Relaxed structures from a DFT study of CHNH2 adsorbed on Si-terminated TaSi2(10-12)

They can include metastable forms and reference structures, such as a clean host or a free molecule. Learned potentials proposed many of the starting structures, and made any amorphous part.

A slab (CH3NSi60Ta27), relaxed in rev-vdW-DF2 with the first 45 atoms held:
92
Lattice="14.3049 0 0 -4.6427 10.6756 0 0 0 22.5" pbc="T T F"
Si 10.787 1.638 6
Si 6.519 2.264 6.038
Si -0.298 5.197 6
Si 9.74 5.822 6.038
Si 2.923 8.755 6
Si -1.344 9.381 6.038
Si 13.721 0.529 6.488
Si 2.636 4.087 6.488
Si 5.857 7.646 6.488
Ta 8.317 0.564 6.88
Si 4.068 1.101 6.86
Ta 11.538 4.123 6.88
Si 7.289 4.66 6.86
Ta 0.454 7.681 6.88
Si 10.509 8.218 6.86
Ta 0.257 3.004 7.31
Ta 3.478 6.563 7.31
Ta 6.698 10.121 7.31
Ta 1.67 0.107 7.74
Ta 4.891 3.665 7.74
Ta 8.112 7.224 7.74
Si 9.069 3.049 7.759
Si -2.015 6.607 7.759
Si 1.205 10.166 7.759
Si 12.182 1.921 8.132
Si 1.098 5.48 8.132
Si 4.319 9.038 8.132
Si 6.761 2.045 8.581
Si 2.493 2.671 8.62
Si 9.981 5.604 8.581
Si 5.714 6.229 8.62
Si -1.103 9.162 8.581
Si 8.935 9.788 8.62
Si 9.695 0.936 9.069
Si -1.389 4.494 9.069
Si 1.831 8.053 9.069
Si 0.042 1.508 9.442
Si 3.263 5.067 9.442
Si 6.483 8.625 9.442
Ta 4.291 0.971 9.461
Ta 7.512 4.53 9.461
Ta 10.733 8.088 9.461
Ta 10.536 3.411 9.891
Ta -0.548 6.97 9.891
Ta 2.672 10.528 9.891
Ta 11.945 0.509 10.292
Ta 0.864 4.066 10.325
Si 8.27 6.993 10.311
Ta 4.085 7.623 10.299
Si -2.824 10.553 10.304
Si 5.065 3.44 10.359
Si 8.17 2.327 10.715
Si 11.393 5.885 10.696
Si 0.319 9.439 10.69
Si 2.749 2.453 11.139
Si 12.783 3.067 11.157
Si 5.963 6.038 11.239
Si 1.699 6.631 11.183
Si 9.14 9.573 11.248
Si 4.907 10.183 11.161
Si 5.649 1.35 11.707
Si -2.229 8.465 11.72
Si 8.836 4.907 11.751
Ta 0.282 1.39 12.031
Ta 3.534 4.937 12.041
Ta 6.739 8.53 12.021
Si 10.408 1.914 12.184
Si -0.709 5.509 12.181
Si 2.528 9.04 12.21
Ta 3.304 0.201 12.375
Ta 9.751 7.342 12.389
Ta 6.508 3.833 12.508
Ta 7.925 0.898 12.838
Ta 11.134 4.467 12.829
Ta 0.048 8.03 12.823
Si 12.215 0.296 12.929
Si 4.345 7.389 12.927
Si 1.152 3.824 12.992
Si -3.738 9.755 13.242
Si 7.373 6.255 13.281
Si 3.135 2.517 13.515
Si 12.851 2.719 13.566
Si 8.927 3.264 13.63
Si 1.62 6.179 13.602
Si -2.227 6.872 13.621
Si 4.976 9.81 13.564
Si 0.993 10.419 13.63
C 4.446 3.788 14.019
N 5.714 3.22 14.476
H 5.688 2.203 14.657
H 4.131 4.609 14.678
H 6.122 3.699 15.283

A slab (CH3NSi60Ta27), relaxed in rev-vdW-DF2 with the first 45 atoms held:
92
Lattice="14.3049 0 0 -4.6427 10.6756 0 0 0 22.5" pbc="T T F"
Si 10.787 1.638 6
Si 6.519 2.264 6.038
Si -0.298 5.197 6
Si 9.74 5.822 6.038
Si 2.923 8.755 6
Si -1.344 9.381 6.038
Si 13.721 0.529 6.488
Si 2.636 4.087 6.488
Si 5.857 7.646 6.488
Ta 8.317 0.564 6.88
Si 4.068 1.101 6.86
Ta 11.538 4.123 6.88
Si 7.289 4.66 6.86
Ta 0.454 7.681 6.88
Si 10.509 8.218 6.86
Ta 0.257 3.004 7.31
Ta 3.478 6.563 7.31
Ta 6.698 10.121 7.31
Ta 1.67 0.107 7.74
Ta 4.891 3.665 7.74
Ta 8.112 7.224 7.74
Si 9.069 3.049 7.759
Si -2.015 6.607 7.759
Si 1.205 10.166 7.759
Si 12.182 1.921 8.132
Si 1.098 5.48 8.132
Si 4.319 9.038 8.132
Si 6.761 2.045 8.581
Si 2.493 2.671 8.62
Si 9.981 5.604 8.581
Si 5.714 6.229 8.62
Si -1.103 9.162 8.581
Si 8.935 9.788 8.62
Si 9.695 0.936 9.069
Si -1.389 4.494 9.069
Si 1.831 8.053 9.069
Si 0.042 1.508 9.442
Si 3.263 5.067 9.442
Si 6.483 8.625 9.442
Ta 4.291 0.971 9.461
Ta 7.512 4.53 9.461
Ta 10.733 8.088 9.461
Ta 10.536 3.411 9.891
Ta -0.548 6.97 9.891
Ta 2.672 10.528 9.891
Ta 11.957 0.512 10.307
Si 5.046 3.44 10.311
Ta 0.864 4.067 10.291
Si 8.265 7.006 10.311
Ta 4.086 7.633 10.304
Si -2.809 10.561 10.313
Si 8.181 2.327 10.696
Si 11.402 5.889 10.695
Si 0.317 9.438 10.693
Si 12.77 3.082 11.169
Si 5.922 6.013 11.234
Si 1.704 6.641 11.175
Si 4.91 10.211 11.178
Si 2.706 2.454 11.254
Si 9.149 9.564 11.283
Si 5.65 1.364 11.719
Si 8.864 4.923 11.714
Si -2.245 8.471 11.766
Ta 0.275 1.425 12.016
Ta 3.513 4.962 12.026
Ta 6.714 8.531 12.017
Si 10.395 1.931 12.227
Si -0.651 5.46 12.174
Si 2.554 9.039 12.216
Ta 3.335 0.223 12.392
Ta 6.545 3.789 12.38
Ta 9.748 7.326 12.436
Ta 7.915 0.926 12.843
Ta 11.143 4.489 12.837
Ta 0.064 8.027 12.83
Si 12.191 0.274 12.946
Si 1.133 3.817 12.928
Si 4.368 7.371 12.95
Si 4.141 2.661 13.248
Si 7.306 6.224 13.244
Si -3.668 9.915 13.265
Si 12.776 2.668 13.582
Si 8.878 3.334 13.63
Si 1.676 6.191 13.578
Si 4.865 9.743 13.579
Si 1.015 10.413 13.607
Si -2.192 6.852 13.676
C 10.082 8.505 14.389
H 9.229 8.722 15.045
N -3.083 7.867 15.146
H -2.495 8.527 15.679
H 10.849 7.169 15.803

A slab (CH3NSi60Ta27), relaxed in rev-vdW-DF2 with the first 45 atoms held:
92
Lattice="14.3049 0 0 -4.6427 10.6756 0 0 0 22.5" pbc="T T F"
Si 10.787 1.638 6
Si 6.519 2.264 6.038
Si -0.298 5.197 6
Si 9.74 5.822 6.038
Si 2.923 8.755 6
Si -1.344 9.381 6.038
Si 13.721 0.529 6.488
Si 2.636 4.087 6.488
Si 5.857 7.646 6.488
Ta 8.317 0.564 6.88
Si 4.068 1.101 6.86
Ta 11.538 4.123 6.88
Si 7.289 4.66 6.86
Ta 0.454 7.681 6.88
Si 10.509 8.218 6.86
Ta 0.257 3.004 7.31
Ta 3.478 6.563 7.31
Ta 6.698 10.121 7.31
Ta 1.67 0.107 7.74
Ta 4.891 3.665 7.74
Ta 8.112 7.224 7.74
Si 9.069 3.049 7.759
Si -2.015 6.607 7.759
Si 1.205 10.166 7.759
Si 12.182 1.921 8.132
Si 1.098 5.48 8.132
Si 4.319 9.038 8.132
Si 6.761 2.045 8.581
Si 2.493 2.671 8.62
Si 9.981 5.604 8.581
Si 5.714 6.229 8.62
Si -1.103 9.162 8.581
Si 8.935 9.788 8.62
Si 9.695 0.936 9.069
Si -1.389 4.494 9.069
Si 1.831 8.053 9.069
Si 0.042 1.508 9.442
Si 3.263 5.067 9.442
Si 6.483 8.625 9.442
Ta 4.291 0.971 9.461
Ta 7.512 4.53 9.461
Ta 10.733 8.088 9.461
Ta 10.536 3.411 9.891
Ta -0.548 6.97 9.891
Ta 2.672 10.528 9.891
Ta 11.943 0.515 10.293
Si 5.049 3.447 10.31
Ta 0.877 4.064 10.309
Si 8.264 6.994 10.306
Ta 4.083 7.626 10.294
Si -2.796 10.575 10.346
Si 8.18 2.322 10.688
Si 11.402 5.887 10.696
Si 0.317 9.427 10.685
Si 12.774 3.093 11.18
Si 1.684 6.643 11.171
Si 9.129 9.551 11.191
Si 4.92 10.202 11.17
Si 2.699 2.429 11.334
Si 5.928 6.016 11.254
Si 5.651 1.334 11.693
Si 8.881 4.919 11.705
Si -2.23 8.501 11.746
Ta 0.249 1.395 12.021
Ta 3.494 4.994 12.009
Ta 6.73 8.52 12.022
Si 10.406 1.917 12.202
Si -0.695 5.482 12.215
Si 2.57 9.007 12.163
Ta 6.571 3.785 12.367
Ta 9.76 7.335 12.373
Ta 3.365 0.217 12.557
Ta 7.914 0.904 12.833
Ta 11.133 4.47 12.838
Ta 0.05 8.03 12.838
Si 12.203 0.241 12.932
Si 4.367 7.372 12.937
Si 1.093 3.823 12.95
Si 4.263 2.858 13.248
Si 7.382 6.211 13.241
Si -3.918 9.764 13.238
Si 12.693 2.59 13.583
Si 8.87 3.303 13.603
Si 1.675 6.199 13.582
Si -2.213 6.864 13.622
Si 4.908 9.76 13.568
Si 1.097 10.333 13.622
C 3.985 1.5 14.471
H 1.885 1.442 14.642
N 2.732 0.858 14.659
H 4.737 1.329 15.249
H 2.69 0.153 15.401
